Relaxed surfaces of Nb3Sr4O10 (Pbca)

Miller indices refer to the conventional cell with roughly a = 5.7 Å, b = 5.7 Å, c = 28.7 Å. A slab's termination, or an adsorbate's site, needn't be the most stable one. Unless it was free, the lattice is the bulk crystal's, which may come from another functional.

A (001) slab (12 Nb, 40 O and 16 Sr atoms, net moment 0.5 μB), relaxed in r2SCAN:
68
Lattice="5.6932 0 0 0 5.7274 0 0 0 41.8496" pbc="T T F"
O 2.929 0.285 7.775
O 0.082 2.578 7.775
Sr 5.559 0.099 7.887
Sr 2.712 2.765 7.887
O 4.109 4.139 9.565
O 1.263 4.452 9.565
Nb 5.678 2.872 9.722
Nb 2.832 5.719 9.722
O 4.418 1.282 9.923
O 1.571 1.581 9.923
O 5.678 3.077 11.732
O 2.832 5.514 11.732
Sr 0.074 0.011 11.804
Sr 2.921 2.853 11.804
O 4.386 1.328 13.638
O 1.539 1.536 13.638
Nb 0.014 2.866 13.773
Nb 2.86 5.725 13.773
O 4.178 4.193 13.905
O 1.332 4.398 13.905
O 2.858 0.178 15.8
O 0.012 2.686 15.8
Sr 2.821 2.872 15.753
Sr 5.668 5.719 15.753
O 1.412 4.307 17.664
O 4.259 4.284 17.664
Nb 2.845 0.011 17.8
Nb 5.692 2.853 17.8
O 1.433 1.442 17.917
O 4.28 1.422 17.917
Sr 2.849 2.931 19.598
Sr 0.002 5.66 19.598
O 5.692 3.062 19.837
O 2.846 5.53 19.837
O 5.692 0.198 22.013
O 2.846 2.666 22.013
Sr 2.849 0.067 22.252
Sr 0.002 2.797 22.252
O 1.433 4.306 23.932
O 4.28 4.285 23.932
Nb 2.845 2.874 24.05
Nb 5.692 5.717 24.05
O 1.412 1.443 24.186
O 4.259 1.421 24.186
Sr 2.821 0.009 26.097
Sr 5.668 2.855 26.097
O 2.858 3.042 26.05
O 0.012 5.549 26.05
O 4.178 1.329 27.945
O 1.332 1.535 27.945
Nb 0.014 0.002 28.076
Nb 2.86 2.861 28.076
O 4.386 4.191 28.211
O 1.539 4.4 28.211
Sr 0.074 2.875 30.046
Sr 2.921 5.716 30.046
O 5.678 0.213 30.118
O 2.832 2.651 30.118
O 4.418 4.146 31.927
O 1.571 4.445 31.927
Nb 5.678 0.008 32.127
Nb 2.832 2.855 32.127
O 4.109 1.275 32.284
O 1.263 1.588 32.284
Sr 5.559 2.963 33.963
Sr 2.712 5.628 33.963
O 2.929 3.149 34.075
O 0.082 5.442 34.075
